Relaxed structures: Pnma BaCu2S2(100) on Cmc21 Bi2SiO5(110)

2 cells of BaCu2S2(100) on 2 of Bi2SiO5(110), with [010] along [1-10]; the film is strained by +2.9% and +0.5% in the plane and −1.5% along its normal. The learned potential PET-MAD placed the film on the substrate, for up to three pairs of terminations. DFT then relaxed up to 6 Å on each side of the interface, with the rest of the substrate held and the rest of the film rigid, and the same atoms of each slab alone.

The interface (20 Ba, 32 Bi, 40 Cu, 80 O, 40 S and 16 Si atoms), relaxed in r2SCAN+rVV10:
228
Lattice="0 8.0458 0 -10.6202 0 0 0 0 57.6" pbc="T T F"
Bi -5.774 4.346 7.275
Bi -0.464 4.346 7.275
O -7.3 5.763 7.764
O -1.99 5.763 7.764
O -6.92 2.759 7.865
O -1.61 2.759 7.865
O -7.418 0.245 8.896
O -2.108 0.245 8.896
O -9.961 3.653 8.88
O -4.651 3.653 8.88
Si -7.567 6.719 9.042
Si -2.257 6.719 9.042
Bi -5.577 1.538 9.067
Bi -0.267 1.538 9.067
O -9.105 6.429 9.606
O -3.795 6.429 9.606
O -6.476 6.163 10.166
O -1.166 6.163 10.166
Bi -8.179 3.776 10.389
Bi -2.869 3.776 10.389
Si -10.267 6.205 10.78
Si -4.957 6.205 10.78
O -6.519 2.148 10.878
O -1.209 2.148 10.878
O -9.191 2.044 11.068
O -3.881 2.044 11.068
O -9.915 4.795 11.459
O -4.605 4.795 11.459
O -10.2 7.441 11.802
O -4.89 7.441 11.802
Bi -7.974 0.336 11.95
Bi -2.664 0.336 11.95
Bi -5.318 2.786 12.626
Bi -0.008 2.786 12.626
O -7.573 3.943 12.697
O -2.263 3.943 12.697
O -6.515 1.097 13.51
O -1.204 1.097 13.51
O -9.17 1.062 13.608
O -3.86 1.062 13.608
O -7.573 6.556 13.641
O -2.263 6.556 13.641
Si -7.682 4.976 13.925
Si -2.372 4.976 13.925
Bi -10.599 7.507 14.261
Bi -5.289 7.507 14.261
O -9.098 4.688 14.724
O -3.788 4.688 14.724
O -6.443 4.599 14.968
O -1.133 4.599 14.968
Bi -7.944 1.78 15.431
Bi -2.634 1.78 15.431
Si -10.337 4.311 15.767
Si -5.027 4.311 15.767
O -6.515 0.179 16.084
O -1.204 0.179 16.084
O -10.228 2.731 16.051
O -4.918 2.731 16.051
O -9.17 0.144 16.182
O -3.86 0.144 16.182
O -10.228 5.344 16.995
O -4.918 5.344 16.995
Bi -7.944 6.473 17.126
Bi -2.634 6.473 17.126
Bi -10.599 0.957 17.708
Bi -5.289 0.957 17.708
O -7.573 2.085 17.839
O -2.263 2.085 17.839
O -9.17 7.25 18.749
O -3.86 7.25 18.749
O -6.515 7.285 18.651
O -1.204 7.285 18.651
O -7.573 4.699 18.782
O -2.263 4.699 18.782
Si -7.682 3.119 19.067
Si -2.372 3.119 19.067
Bi -10.599 5.65 19.403
Bi -5.289 5.65 19.403
O -9.098 2.83 19.866
O -3.788 2.83 19.866
O -6.443 2.742 20.11
O -1.133 2.742 20.11
Bi -7.944 7.968 20.573
Bi -2.634 7.968 20.573
Si -10.337 2.453 20.909
Si -5.027 2.453 20.909
O -10.228 0.874 21.193
O -4.918 0.874 21.193
O -6.515 6.368 21.226
O -1.204 6.368 21.226
O -9.17 6.332 21.324
O -3.86 6.332 21.324
O -10.208 3.487 22.139
O -4.902 3.498 22.129
Bi -7.985 4.611 22.33
Bi -2.677 4.62 22.305
Bi -5.306 7.187 22.818
Bi 0.001 7.19 22.81
O -2.291 0.237 22.916
O -7.549 0.296 22.871
O -3.871 5.448 23.911
O -6.546 5.494 23.891
O -1.232 5.462 23.874
O -7.66 2.864 23.97
O -9.169 5.438 23.992
Si -7.698 1.266 24.137
O -2.417 2.775 24.06
Si -2.421 1.174 24.212
Bi -10.591 3.855 24.733
Bi -5.28 3.854 24.655
O -9.109 0.866 24.882
O -3.787 0.683 25.036
O -1.119 0.733 25.148
O -6.421 0.855 25.112
Bi -7.931 6.084 25.736
Bi -2.567 6.058 25.697
Si -10.322 0.618 25.997
Si -5.094 0.633 26.078
O -6.573 4.462 26.427
O -3.866 4.464 26.378
O -1.237 4.504 26.401
O -10.123 7.172 26.523
O -9.172 4.486 26.586
O -5.246 7.283 26.831
Bi -7.906 2.819 27.044
Bi -2.637 2.753 26.992
O -10.258 1.841 27.051
O -4.968 1.915 27.075
Ba -5.158 5.226 28.547
Ba -10.614 5.74 28.645
S -2.361 7.849 28.626
S -2.427 3.803 29.229
Ba -5.271 0.739 29.511
S -7.637 3.019 29.566
Ba -0.069 1.801 29.664
S -7.676 6.63 29.862
Cu -2.306 7.452 30.851
Cu -8.415 4.697 31.065
Cu -3.313 3.999 31.268
Cu -8.806 7.656 31.431
S -3.994 6.077 31.703
S -10.609 4.195 31.767
S -4.027 2.022 31.974
Cu -6.468 6.088 32.056
S -0.368 7.952 32.055
Cu -1.639 5.644 32.476
Cu -1.901 1.53 32.631
Cu -6.253 2.066 32.671
S -7.129 0.048 33.161
S -7.051 4.104 33.172
Ba -9.427 2.077 33.889
Ba -9.403 6.004 34.054
Ba -4.12 7.939 34.237
Ba -4.097 4.033 34.32
S -1.779 1.99 34.936
S -1.779 6.013 34.936
Cu -7.047 4.007 35.629
Cu -7.047 8.03 35.629
Cu -0.999 4.016 35.822
Cu -0.999 8.038 35.822
S -5.76 1.986 36.218
S -5.76 6.009 36.218
S -9.305 3.997 36.496
S -9.305 8.02 36.496
Cu -3.448 1.972 36.892
Cu -3.448 5.995 36.892
Cu -8.01 1.968 37.086
Cu -8.01 5.991 37.086
S -2.661 3.997 37.774
S -2.661 8.02 37.774
Ba -0.341 1.982 38.489
Ba -0.341 6.005 38.489
Ba -5.652 3.991 38.747
Ba -5.652 8.014 38.747
S -7.972 1.981 39.463
S -7.972 6.004 39.463
Cu -2.699 3.981 40.149
Cu -2.699 8.004 40.149
Cu -8.757 3.977 40.342
Cu -8.757 8 40.342
S -3.995 1.983 40.742
S -3.995 6.006 40.742
S -0.448 3.999 41.019
S -0.448 8.022 41.019
Cu -6.309 2.006 41.416
Cu -6.309 6.028 41.416
Cu -1.737 2.001 41.608
Cu -1.737 6.024 41.608
S -7.091 4.001 42.302
S -7.091 8.024 42.302
Ba -9.409 1.991 43.016
Ba -9.409 6.014 43.016
Ba -4.1 4.004 43.267
Ba -4.1 8.027 43.267
S -1.779 1.99 43.983
S -1.779 6.013 43.983
Cu -7.047 4.007 44.677
Cu -7.047 8.03 44.677
Cu -0.999 4.016 44.87
Cu -0.999 8.038 44.87
S -5.76 1.986 45.266
S -5.76 6.009 45.266
S -9.305 3.997 45.544
S -9.305 8.02 45.544
Cu -3.47 1.992 45.925
Cu -3.47 6.015 45.925
Cu -8.033 1.986 46.155
Cu -8.033 6.009 46.155
S -2.692 4.002 46.758
S -2.692 8.025 46.758
Ba -0.418 1.99 47.483
Ba -0.418 6.013 47.483
Ba -5.636 4.001 47.695
Ba -5.636 8.024 47.695
S -8.037 1.989 48.75
S -8.037 6.012 48.75
Cu -2.824 3.997 49.161
Cu -2.824 8.02 49.161
Cu -9.042 4.002 49.328
Cu -9.042 8.024 49.328
S -4.036 1.988 49.778
S -4.036 6.011 49.778
Cu -6.205 1.99 49.959
Cu -6.205 6.013 49.959
S -0.595 3.999 50.051
S -0.595 8.022 50.051
Cu -1.692 1.988 50.29
Cu -1.692 6.01 50.29

The strained slab of Pnma BaCu2S2(100) alone (20 Ba, 40 Cu and 40 S atoms), relaxed in r2SCAN+rVV10:
100
Lattice="0 8.0458 0 -10.6202 0 0 0 0 34.56" pbc="T T F"
S -3.199 3.991 6.558
S -3.199 8.014 6.558
Ba -1.09 1.979 7.035
Ba -1.089 6.003 7.034
Ba -6.001 3.988 7.802
Ba -6.001 8.012 7.802
S -8.464 1.977 7.89
S -8.464 6 7.89
Cu -9.319 3.989 8.48
Cu -9.319 8.012 8.481
Cu -2.969 3.993 8.848
Cu -2.969 8.014 8.848
S -4.154 1.978 9.582
S -0.718 3.989 9.622
S -4.154 6.001 9.582
S -0.718 8.012 9.622
Cu -1.867 1.978 10.288
Cu -1.867 6 10.287
Cu -6.226 1.978 10.545
Cu -6.226 6 10.545
S -7.115 3.989 10.996
S -7.115 8.012 10.996
Ba -9.455 1.979 11.503
Ba -9.455 6.002 11.501
Ba -4.036 3.988 12.067
Ba -4.036 8.01 12.067
S -1.75 1.981 12.653
S -1.75 6.003 12.653
Cu -7.018 3.998 13.346
Cu -7.018 8.021 13.346
Cu -0.971 4.006 13.54
Cu -0.971 8.029 13.54
S -5.732 1.976 13.935
S -5.732 5.999 13.935
S -9.276 3.988 14.213
S -9.276 8.011 14.213
Cu -3.419 1.962 14.61
Cu -3.419 5.985 14.61
Cu -7.981 1.958 14.803
Cu -7.981 5.981 14.803
S -2.632 3.987 15.491
S -2.632 8.01 15.491
Ba -0.312 1.972 16.206
Ba -0.312 5.995 16.206
Ba -5.623 3.981 16.464
Ba -5.623 8.004 16.464
S -7.944 1.971 17.18
S -7.944 5.994 17.18
Cu -2.671 3.971 17.866
Cu -2.671 7.994 17.866
Cu -8.728 3.967 18.059
Cu -8.728 7.99 18.059
S -3.966 1.974 18.459
S -3.966 5.997 18.459
S -0.419 3.99 18.736
S -0.419 8.012 18.736
Cu -6.28 1.996 19.133
Cu -6.28 6.019 19.133
Cu -1.708 1.991 19.325
Cu -1.708 6.014 19.325
S -7.062 3.991 20.019
S -7.062 8.014 20.019
Ba -9.381 1.981 20.733
Ba -9.381 6.004 20.733
Ba -4.071 3.994 20.984
Ba -4.071 8.017 20.984
S -1.75 1.981 21.701
S -1.75 6.003 21.701
Cu -7.018 3.998 22.394
Cu -7.018 8.021 22.394
Cu -0.971 4.006 22.587
Cu -0.971 8.029 22.587
S -5.732 1.976 22.983
S -5.732 5.999 22.983
S -9.276 3.988 23.261
S -9.276 8.011 23.261
Cu -3.441 1.982 23.642
Cu -3.441 6.005 23.642
Cu -8.005 1.976 23.873
Cu -8.005 5.999 23.873
S -2.663 3.993 24.475
S -2.663 8.015 24.475
Ba -0.389 1.98 25.2
Ba -0.389 6.003 25.2
Ba -5.607 3.991 25.412
Ba -5.607 8.014 25.412
S -8.009 1.979 26.467
S -8.009 6.002 26.467
Cu -2.795 3.987 26.879
Cu -2.795 8.01 26.879
Cu -9.013 3.992 27.045
Cu -9.013 8.015 27.045
S -4.007 1.979 27.495
S -4.007 6.002 27.495
Cu -6.176 1.981 27.676
Cu -6.176 6.004 27.676
S -0.566 3.99 27.768
S -0.566 8.013 27.768
Cu -1.663 1.978 28.007
Cu -1.663 6.001 28.007

The interface (20 Ba, 32 Bi, 40 Cu, 80 O, 40 S and 16 Si atoms), relaxed in r2SCAN+rVV10:
228
Lattice="0 8.0458 0 -10.6202 0 0 0 0 57.6" pbc="T T F"
Bi -5.774 4.346 7.285
Bi -0.464 4.346 7.285
O -7.3 5.763 7.774
O -1.99 5.763 7.774
O -6.92 2.759 7.876
O -1.61 2.759 7.876
O -7.418 0.245 8.906
O -2.108 0.245 8.906
O -9.961 3.653 8.891
O -4.651 3.653 8.891
Bi -5.577 1.538 9.078
Bi -0.267 1.538 9.078
Si -7.567 6.719 9.052
Si -2.257 6.719 9.052
O -9.105 6.429 9.616
O -3.795 6.429 9.616
O -6.476 6.163 10.176
O -1.166 6.163 10.176
Bi -8.179 3.776 10.399
Bi -2.869 3.776 10.399
Si -10.267 6.205 10.791
Si -4.957 6.205 10.791
O -6.519 2.148 10.888
O -1.209 2.148 10.888
O -9.191 2.044 11.079
O -3.881 2.044 11.079
O -9.915 4.795 11.469
O -4.605 4.795 11.469
O -10.2 7.441 11.812
O -4.89 7.441 11.812
Bi -7.974 0.336 11.96
Bi -2.664 0.336 11.96
Bi -5.318 2.786 12.637
Bi -0.008 2.786 12.637
O -7.573 3.943 12.707
O -2.263 3.943 12.707
O -6.515 1.097 13.52
O -1.204 1.097 13.52
O -9.17 1.062 13.618
O -3.86 1.062 13.618
O -7.573 6.556 13.651
O -2.263 6.556 13.651
Si -7.682 4.976 13.935
Si -2.372 4.976 13.935
Bi -10.599 7.507 14.271
Bi -5.289 7.507 14.271
O -9.098 4.688 14.734
O -3.788 4.688 14.734
O -6.443 4.599 14.978
O -1.133 4.599 14.978
Bi -7.944 1.78 15.441
Bi -2.634 1.78 15.441
Si -10.337 4.311 15.777
Si -5.027 4.311 15.777
O -6.515 0.179 16.095
O -1.204 0.179 16.095
O -10.228 2.731 16.061
O -4.918 2.731 16.061
O -9.17 0.144 16.193
O -3.86 0.144 16.193
O -10.228 5.344 17.005
O -4.918 5.344 17.005
Bi -7.944 6.473 17.136
Bi -2.634 6.473 17.136
Bi -10.599 0.957 17.718
Bi -5.289 0.957 17.718
O -7.573 2.085 17.849
O -2.263 2.085 17.849
O -6.515 7.285 18.662
O -1.204 7.285 18.662
O -7.573 4.699 18.793
O -2.263 4.699 18.793
O -9.17 7.25 18.759
O -3.86 7.25 18.759
Si -7.682 3.119 19.077
Si -2.372 3.119 19.077
Bi -10.599 5.65 19.413
Bi -5.289 5.65 19.413
O -9.098 2.83 19.876
O -3.788 2.83 19.876
O -6.443 2.742 20.12
O -1.133 2.742 20.12
Bi -7.944 7.968 20.583
Bi -2.634 7.968 20.583
Si -10.337 2.453 20.919
Si -5.027 2.453 20.919
O -10.228 0.874 21.203
O -4.918 0.874 21.203
O -6.515 6.368 21.236
O -1.204 6.368 21.236
O -9.17 6.332 21.334
O -3.86 6.332 21.334
O -10.207 3.519 22.111
O -4.926 3.481 22.161
Bi -2.74 4.608 22.35
Bi -7.937 4.673 22.256
Bi -10.617 7.097 22.866
Bi -5.299 7.172 22.867
O -2.239 0.002 22.982
O -7.433 0.237 23.039
O -2.123 2.655 23.432
O -6.507 5.461 23.762
O -9.195 5.334 23.879
O -1.188 5.391 23.858
Si -2.34 1.201 24.045
O -7.571 2.814 23.983
O -3.81 5.329 24.2
Si -7.598 1.227 24.29
Bi -10.619 3.647 24.408
Bi -5.527 3.824 24.65
O -3.78 0.973 24.787
O -9.05 0.88 25.017
O -1.15 1.013 25.175
O -6.334 0.974 25.357
Bi -2.359 5.931 25.782
O -1.723 3.91 25.923
Bi -8.302 6.078 25.911
Si -10.403 0.552 25.964
Si -4.808 0.846 26.051
O -10.482 6.998 26.078
O -6.688 4.468 26.429
O -9.49 4.396 26.5
O -4.743 7.554 26.908
O -4.505 2.179 26.987
Bi -8.256 2.818 27.117
O -10.292 1.52 27.25
Bi -2.382 2.953 27.701
O -3.076 4.94 27.862
Ba -5.5 5.329 28.622
S -8.123 7.091 28.594
Cu -9.705 0.456 29.103
Ba -5.75 1.001 29.115
S -7.874 3.38 29.534
Cu -9.09 5.321 29.533
Cu -2.087 5.363 29.516
Cu -2.487 1.086 30.346
S -3.728 3.052 30.497
S -3.665 7.17 30.559
S -0.272 1.133 30.799
S -0.312 5.185 30.782
Cu -1.382 3.19 31.248
Cu -1.375 7.157 31.402
Cu -5.828 3.179 31.476
Cu -5.71 7.164 31.672
S -6.627 1.129 32.137
S -6.611 5.183 32.127
Ba -9.018 3.154 32.611
Ba -9.011 7.184 32.613
Ba -3.54 5.131 33.059
Ba -3.595 1.141 33.234
S -1.291 3.15 33.759
S -1.303 7.172 33.804
Cu -6.577 1.139 34.449
Cu -6.577 5.162 34.449
Cu -0.529 1.147 34.642
Cu -0.529 5.17 34.642
S -5.29 3.141 35.038
S -5.29 7.164 35.038
S -8.835 1.129 35.316
S -8.835 5.152 35.316
Cu -2.978 3.127 35.712
Cu -2.978 7.15 35.712
Cu -7.54 3.123 35.906
Cu -7.54 7.146 35.906
S -2.191 1.129 36.594
S -2.191 5.152 36.594
Ba -10.491 3.137 37.309
Ba -10.491 7.16 37.309
Ba -5.182 1.123 37.566
Ba -5.182 5.146 37.566
S -7.503 3.136 38.283
S -7.503 7.159 38.283
Cu -2.229 1.113 38.968
Cu -2.229 5.136 38.968
Cu -8.287 1.109 39.161
Cu -8.287 5.132 39.161
S -3.525 3.138 39.562
S -3.525 7.161 39.562
S -10.598 1.131 39.838
S -10.598 5.154 39.838
Cu -5.839 3.16 40.236
Cu -5.839 7.183 40.236
Cu -1.267 3.156 40.427
Cu -1.267 7.179 40.427
S -6.621 1.133 41.122
S -6.621 5.156 41.122
Ba -8.94 3.146 41.836
Ba -8.94 7.169 41.836
Ba -3.63 1.136 42.086
Ba -3.63 5.159 42.086
S -1.309 3.145 42.803
S -1.309 7.168 42.803
Cu -6.577 1.139 43.496
Cu -6.577 5.162 43.496
Cu -0.529 1.147 43.689
Cu -0.529 5.17 43.689
S -5.29 3.141 44.085
S -5.29 7.164 44.085
S -8.835 1.129 44.363
S -8.835 5.152 44.363
Cu -2.978 3.127 44.76
Cu -2.978 7.15 44.76
Cu -7.54 3.123 44.953
Cu -7.54 7.146 44.953
S -2.176 1.122 45.592
S -2.176 5.144 45.592
Ba -10.554 3.14 46.175
Ba -10.554 7.163 46.175
Ba -5.093 1.125 46.869
Ba -5.093 5.148 46.869
S -7.523 3.14 47.255
S -7.523 7.163 47.255
Cu -8.406 1.129 47.806
Cu -8.406 5.152 47.806
Cu -2.165 1.119 47.975
Cu -2.165 5.141 47.975
S -3.124 3.131 48.601
S -3.124 7.154 48.601
S -10.35 1.129 49.022
S -10.35 5.152 49.022
Cu -0.92 3.137 49.124
Cu -0.92 7.16 49.124
Cu -4.963 3.146 49.882
Cu -4.963 7.169 49.882
S -5.947 1.133 50.249
S -5.947 5.155 50.249
Ba -8.154 3.144 50.342
Ba -8.154 7.167 50.342

The strained slab of Pnma BaCu2S2(100) alone (20 Ba, 40 Cu and 40 S atoms), relaxed in r2SCAN+rVV10:
100
Lattice="0 8.0458 0 -10.6202 0 0 0 0 34.56" pbc="T T F"
Ba -5.926 1.123 6.649
Ba -5.926 5.145 6.649
S -8.137 3.134 6.747
S -8.136 7.157 6.748
Cu -9.107 1.123 7.072
Cu -9.107 5.146 7.072
Cu -2.539 1.123 7.845
Cu -2.539 5.149 7.845
S -3.706 3.135 7.925
S -3.707 7.158 7.923
S -0.333 1.124 8.355
S -0.333 5.147 8.355
Cu -1.322 3.135 8.969
Cu -1.317 7.158 8.969
Cu -5.654 3.134 9.168
Cu -5.655 7.157 9.167
S -6.527 1.122 9.713
S -6.527 5.145 9.713
Ba -8.967 3.135 10.09
Ba -8.965 7.158 10.093
Ba -3.508 1.121 10.787
Ba -3.508 5.144 10.787
S -1.251 3.141 11.377
S -1.251 7.164 11.377
Cu -6.524 1.128 12.025
Cu -6.524 5.151 12.025
Cu -0.476 1.136 12.218
Cu -0.476 5.159 12.218
S -5.237 3.13 12.614
S -5.237 7.152 12.614
S -8.782 1.118 12.892
S -8.782 5.141 12.892
Cu -2.925 3.115 13.288
Cu -2.925 7.138 13.288
Cu -7.487 3.111 13.482
Cu -7.487 7.134 13.482
S -2.138 1.117 14.17
S -2.138 5.14 14.17
Ba -10.438 3.125 14.885
Ba -10.438 7.148 14.885
Ba -5.129 1.111 15.143
Ba -5.129 5.134 15.143
S -7.449 3.124 15.859
S -7.449 7.147 15.859
Cu -2.176 1.101 16.545
Cu -2.176 5.124 16.545
Cu -8.234 1.098 16.737
Cu -8.234 5.12 16.737
S -3.472 3.127 17.138
S -3.472 7.15 17.138
S -10.545 1.12 17.415
S -10.545 5.143 17.415
Cu -5.786 3.149 17.812
Cu -5.786 7.172 17.812
Cu -1.214 3.144 18.004
Cu -1.214 7.167 18.004
S -6.568 1.121 18.698
S -6.568 5.144 18.698
Ba -8.886 3.134 19.412
Ba -8.886 7.157 19.412
Ba -3.577 1.125 19.663
Ba -3.577 5.147 19.663
S -1.256 3.134 20.379
S -1.256 7.157 20.379
Cu -6.524 1.128 21.073
Cu -6.524 5.151 21.073
Cu -0.476 1.136 21.266
Cu -0.476 5.159 21.266
S -5.237 3.13 21.661
S -5.237 7.152 21.661
S -8.782 1.118 21.94
S -8.782 5.141 21.94
Cu -2.925 3.115 22.336
Cu -2.925 7.138 22.336
Cu -7.487 3.111 22.529
Cu -7.487 7.134 22.529
S -2.123 1.11 23.168
S -2.123 5.133 23.168
Ba -10.501 3.129 23.751
Ba -10.501 7.152 23.751
Ba -5.04 1.113 24.446
Ba -5.04 5.136 24.446
S -7.47 3.129 24.831
S -7.47 7.152 24.831
Cu -8.353 1.117 25.382
Cu -8.353 5.14 25.382
Cu -2.112 1.107 25.551
Cu -2.112 5.13 25.551
S -3.071 3.119 26.177
S -3.071 7.142 26.177
S -10.296 1.117 26.598
S -10.296 5.14 26.598
Cu -0.867 3.126 26.7
Cu -0.867 7.148 26.7
Cu -4.91 3.134 27.458
Cu -4.91 7.157 27.458
S -5.894 1.121 27.826
S -5.894 5.144 27.826
Ba -8.1 3.132 27.919
Ba -8.1 7.155 27.919

The interface (20 Ba, 32 Bi, 40 Cu, 80 O, 40 S and 16 Si atoms), relaxed in r2SCAN+rVV10:
228
Lattice="0 8.0458 0 -10.6202 0 0 0 0 57.6" pbc="T T F"
Bi -5.774 4.346 7.133
Bi -0.464 4.346 7.133
O -7.3 5.763 7.622
O -1.99 5.763 7.622
O -6.92 2.759 7.724
O -1.61 2.759 7.724
O -9.961 3.653 8.739
O -4.651 3.653 8.739
O -7.418 0.245 8.754
O -2.108 0.245 8.754
Bi -5.577 1.538 8.926
Bi -0.267 1.538 8.926
Si -7.567 6.719 8.9
Si -2.257 6.719 8.9
O -9.105 6.429 9.464
O -3.795 6.429 9.464
O -6.476 6.163 10.024
O -1.166 6.163 10.024
Bi -8.179 3.776 10.247
Bi -2.869 3.776 10.247
Si -10.267 6.205 10.639
Si -4.957 6.205 10.639
O -6.519 2.148 10.736
O -1.209 2.148 10.736
O -9.191 2.044 10.927
O -3.881 2.044 10.927
O -9.915 4.795 11.317
O -4.605 4.795 11.317
O -10.2 7.441 11.66
O -4.89 7.441 11.66
Bi -7.974 0.336 11.808
Bi -2.664 0.336 11.808
Bi -5.318 2.786 12.485
Bi -0.008 2.786 12.485
O -7.573 3.943 12.555
O -2.263 3.943 12.555
O -6.515 1.097 13.368
O -1.204 1.097 13.368
O -9.17 1.062 13.466
O -3.86 1.062 13.466
O -7.573 6.556 13.499
O -2.263 6.556 13.499
Si -7.682 4.976 13.783
Si -2.372 4.976 13.783
Bi -10.599 7.507 14.12
Bi -5.289 7.507 14.12
O -9.098 4.688 14.582
O -3.788 4.688 14.582
O -6.443 4.599 14.827
O -1.133 4.599 14.827
Bi -7.944 1.78 15.289
Bi -2.634 1.78 15.289
Si -10.337 4.311 15.625
Si -5.027 4.311 15.625
O -6.515 0.179 15.943
O -1.204 0.179 15.943
O -10.228 2.731 15.91
O -4.918 2.731 15.91
O -9.17 0.144 16.041
O -3.86 0.144 16.041
O -10.228 5.344 16.854
O -4.918 5.344 16.854
Bi -7.944 6.473 16.984
Bi -2.634 6.473 16.984
Bi -10.599 0.957 17.566
Bi -5.289 0.957 17.566
O -7.573 2.085 17.697
O -2.263 2.085 17.697
O -6.515 7.285 18.51
O -1.204 7.285 18.51
O -7.573 4.699 18.641
O -2.263 4.699 18.641
O -9.17 7.25 18.608
O -3.86 7.25 18.608
Si -7.682 3.119 18.925
Si -2.372 3.119 18.925
Bi -10.599 5.65 19.261
Bi -5.289 5.65 19.261
O -9.098 2.83 19.724
O -3.788 2.83 19.724
O -6.443 2.742 19.968
O -1.133 2.742 19.968
Bi -7.944 7.968 20.431
Bi -2.634 7.968 20.431
Si -10.337 2.453 20.767
Si -5.027 2.453 20.767
O -10.228 0.874 21.051
O -4.918 0.874 21.051
O -6.515 6.368 21.084
O -1.204 6.368 21.084
O -9.17 6.332 21.183
O -3.86 6.332 21.183
O -10.196 3.496 21.989
O -4.897 3.492 21.993
Bi -7.946 4.635 22.125
Bi -2.648 4.636 22.051
Bi -10.606 7.109 22.717
Bi -5.313 7.106 22.731
O -2.19 0.068 22.847
O -7.573 0.072 22.859
O -7.398 2.735 23.423
O -2.013 2.733 23.417
O -1.178 5.399 23.578
O -6.505 5.423 23.666
O -3.796 5.297 23.794
Si -2.312 1.242 23.931
O -9.115 5.303 23.899
Si -7.657 1.245 23.951
Bi -0.15 3.699 24.335
Bi -5.448 3.725 24.4
O -3.831 1.202 24.53
O -9.122 1.163 24.697
O -6.476 0.996 25.081
O -1.164 0.98 25.111
Si -4.955 0.632 25.621
Bi -2.804 6.013 25.56
Si -10.289 0.591 25.722
Bi -8.141 5.956 25.698
O -4.843 7.099 25.715
O -10.184 7.058 25.883
O -7.039 4.033 26.001
O -1.55 4.191 25.995
O -4.139 4.6 26.576
O -4.684 1.579 26.882
O -10.06 1.511 27.047
O -9.35 4.597 27.037
Bi -2.869 3.013 27.321
Bi -8.102 2.935 27.46
Cu -0.358 4.855 27.986
Cu -5.093 5.283 28.188
Cu -0.672 1.21 28.372
Cu -5.323 1.099 28.679
S -2.053 5.002 29.35
S -5.699 7.088 29.264
S -5.631 3.212 29.383
Cu -3.349 6.922 29.481
S -2.264 0.948 29.72
Cu -3.369 3.029 30.109
Cu -7.822 7.087 30.112
Cu -7.836 3.09 30.235
S -8.669 1.044 30.697
S -8.663 5.1 30.73
Ba -0.354 3.064 31.418
Ba -0.41 7.055 31.375
Ba -5.587 1.019 31.819
Ba -5.586 5.133 31.799
S -3.298 3.075 32.47
S -3.304 7.071 32.539
Cu -8.642 1.04 33.081
Cu -8.63 5.081 33.096
Cu -2.486 1.046 33.273
Cu -2.491 5.072 33.292
S -7.308 3.055 33.713
S -7.308 7.077 33.713
S -0.236 1.048 33.99
S -0.236 5.07 33.99
Cu -4.994 3.077 34.387
Cu -4.994 7.1 34.387
Cu -9.566 3.072 34.579
Cu -9.566 7.095 34.579
S -4.212 1.049 35.273
S -4.212 5.072 35.273
Ba -1.894 3.062 35.987
Ba -1.894 7.085 35.987
Ba -7.204 1.052 36.238
Ba -7.204 5.075 36.238
S -9.524 3.062 36.955
S -9.524 7.084 36.955
Cu -4.256 1.056 37.648
Cu -4.256 5.079 37.648
Cu -10.304 1.064 37.841
Cu -10.304 5.087 37.841
S -5.543 3.057 38.237
S -5.543 7.08 38.237
S -1.998 1.046 38.515
S -1.998 5.069 38.515
Cu -7.856 3.043 38.911
Cu -7.856 7.066 38.911
Cu -3.294 3.039 39.105
Cu -3.294 7.062 39.105
S -8.643 1.045 39.793
S -8.643 5.068 39.793
Ba -0.342 3.053 40.508
Ba -0.342 7.076 40.508
Ba -5.652 1.039 40.766
Ba -5.652 5.062 40.766
S -3.331 3.052 41.482
S -3.331 7.075 41.482
Cu -8.604 1.029 42.168
Cu -8.604 5.052 42.168
Cu -2.547 1.025 42.36
Cu -2.547 5.048 42.36
S -7.308 3.055 42.761
S -7.308 7.077 42.761
S -0.236 1.048 43.038
S -0.236 5.07 43.038
Cu -4.994 3.077 43.435
Cu -4.994 7.1 43.435
Cu -9.566 3.072 43.627
Cu -9.566 7.095 43.627
S -4.212 1.049 44.321
S -4.212 5.072 44.321
Ba -1.894 3.062 45.035
Ba -1.894 7.085 45.035
Ba -7.202 1.05 45.329
Ba -7.202 5.073 45.329
S -9.516 3.066 45.977
S -9.516 7.089 45.977
Cu -4.256 1.034 46.665
Cu -4.256 5.057 46.665
Cu -10.17 1.054 46.89
Cu -10.17 5.077 46.89
S -5.53 3.059 47.309
S -5.53 7.082 47.309
S -1.961 1.051 47.476
S -1.961 5.074 47.476
Cu -3.306 3.044 48.166
Cu -7.711 3.065 48.224
Cu -7.711 7.088 48.224
Cu -3.306 7.067 48.166
S -8.618 1.055 48.933
S -8.618 5.078 48.933
Ba -0.406 3.066 49.386
Ba -0.406 7.089 49.386
Ba -5.324 1.045 49.853
Ba -5.324 5.068 49.853
S -3.244 3.059 50.472
S -3.244 7.082 50.472
